Relaxed crystal structures

Lu2Hf (C2/m), relaxed in r2SCAN:
{"group": "C2/m", "cell": {"a": 12.285, "b": 3.375, "c": 7.828, "beta": 103.17}, "sites": [["Hf", "4i", 0.9754, 0, 0.1864], ["Lu", "4i", 0.6316, 0, 0.5317], ["Lu", "4i", 0.3133, 0, 0.8643]]}

Sc2Hf (P-6m2), relaxed in r2SCAN:
{"group": "P-6m2", "cell": {"a": 5.044, "c": 3.169}, "sites": [["Sc", "1a", 0, 0, 0], ["Sc", "1d", "1/3", "2/3", 0.5], ["Hf", "1f", "2/3", "1/3", 0.5]]}

HfZr2 (Cmcm), relaxed in r2SCAN:
{"group": "Cmcm", "cell": {"a": 9.71, "b": 5.593, "c": 5.111}, "sites": [["Hf", "4c", 0, 0.3364, 0.25], ["Zr", "8g", 0.3351, 0.3313, 0.25]]}

HfZr2 (P-6m2), no spin, relaxed in r2SCAN:
{"group": "P-6m2", "cell": {"a": 5.022, "c": 3.138}, "sites": [["Zr", "1a", 0, 0, 0], ["Zr", "1d", "1/3", "2/3", 0.5], ["Hf", "1f", "2/3", "1/3", 0.5]]}

HfZr2 (C2/m), relaxed in r2SCAN:
{"group": "C2/m", "cell": {"a": 15.236, "b": 5.011, "c": 10.709, "beta": 91.1}, "sites": [["Zr", "4i", 0.9165, 0, 0.0853], ["Hf", "4i", 0.75, 0, 0.2518], ["Hf", "4i", 0.5819, 0, 0.4179], ["Zr", "4i", 0.2772, 0, 0.0557], ["Zr", "4i", 0.1112, 0, 0.2237], ["Hf", "4i", 0.9442, 0, 0.3897], ["Zr", "4i", 0.5562, 0, 0.1117], ["Zr", "4i", 0.3879, 0, 0.2788], ["Zr", "4i", 0.2215, 0, 0.4455]]}

HfZr2 (C2/m), relaxed in r2SCAN:
{"group": "C2/m", "cell": {"a": 11.679, "b": 3.228, "c": 7.583, "beta": 103.8}, "sites": [["Hf", "4i", 0.9713, 0, 0.192], ["Zr", "4i", 0.6369, 0, 0.5277], ["Zr", "4i", 0.3078, 0, 0.8624]]}

HfZr2 (Cm), relaxed in r2SCAN:
{"group": "Cm", "cell": {"a": 15.23, "b": 5.011, "c": 10.702, "beta": 91.05}, "sites": [["Zr", "2a", 0.2772, 0, 0.0557], ["Zr", "2a", 0.1113, 0, 0.2235], ["Zr", "2a", 0.4449, 0, 0.8881], ["Zr", "2a", 0.6118, 0, 0.7223], ["Zr", "2a", 0.7781, 0, 0.5555], ["Zr", "2a", 0.7221, 0, 0.9445], ["Zr", "2a", 0.889, 0, 0.7776], ["Zr", "2a", 0.5565, 0, 0.111], ["Zr", "2a", 0.3885, 0, 0.2791], ["Zr", "2a", 0.2217, 0, 0.4456], ["Zr", "2a", 0.917, 0, 0.0851], ["Zr", "2a", 0.0558, 0, 0.6117], ["Hf", "2a", 0.084, 0, 0.9165], ["Hf", "2a", 0.9445, 0, 0.3902], ["Hf", "2a", 0.7503, 0, 0.2519], ["Hf", "2a", 0.2504, 0, 0.7502], ["Hf", "2a", 0.582, 0, 0.4166], ["Hf", "2a", 0.4169, 0, 0.582]]}
